Relaxed structures from a DFT study of gaseous SiMe2(OMe); name: methoxodimethylsilicon

They can include metastable forms and fragments. An ion may have rearranged or come apart. Learned potentials proposed many of the starting structures.

The neutral form of SiMe2(OMe) (3 C, 9 H, 1 O and 1 Si atoms, doublet), relaxed in ωB97X-D3(BJ):
14
pbc="F F F"
Si 0.282 -0.687 -0.082
C 0.651 -1.341 1.63
H -0.031 -2.162 1.897
H 1.685 -1.716 1.692
H 0.527 -0.535 2.374
C 1.421 0.744 -0.523
H 1.29 1.567 0.2
H 1.226 1.135 -1.533
H 2.472 0.416 -0.487
C -1.921 0.541 -1.075
O -1.293 -0.172 -0.028
H -2.968 0.729 -0.792
H -1.429 1.514 -1.254
H -1.913 -0.033 -2.018

The cation of SiMe2(OMe) (3 C, 9 H, 1 O and 1 Si atoms, charge +1, singlet), relaxed in ωB97X-D3(BJ):
14
pbc="F F F"
Si 0.249 -0.226 0.32
C 0.643 -1.395 1.653
H -0.264 -1.874 2.049
H 1.321 -2.174 1.261
H 1.181 -0.875 2.463
C 1.45 0.958 -0.37
H 1.41 1.892 0.221
H 1.235 1.21 -1.42
H 2.472 0.557 -0.286
C -1.973 0.428 -1.235
O -1.227 -0.278 -0.217
H -2.815 0.929 -0.742
H -1.337 1.164 -1.747
H -2.346 -0.317 -1.949

The anion of SiMe2(OMe) (3 C, 9 H, 1 O and 1 Si atoms, charge -1, singlet), relaxed in ωB97X-D3(BJ):
14
pbc="F F F"
Si 0.22 -0.827 -0.337
C 0.592 -1.35 1.488
H -0.116 -2.12 1.841
H 1.61 -1.777 1.556
H 0.531 -0.483 2.174
C 1.513 0.628 -0.438
H 1.423 1.314 0.428
H 1.391 1.221 -1.362
H 2.54 0.216 -0.451
C -1.955 0.647 -1.007
O -1.224 0.102 0.043
H -2.961 0.951 -0.651
H -1.474 1.552 -1.439
H -2.092 -0.073 -1.844
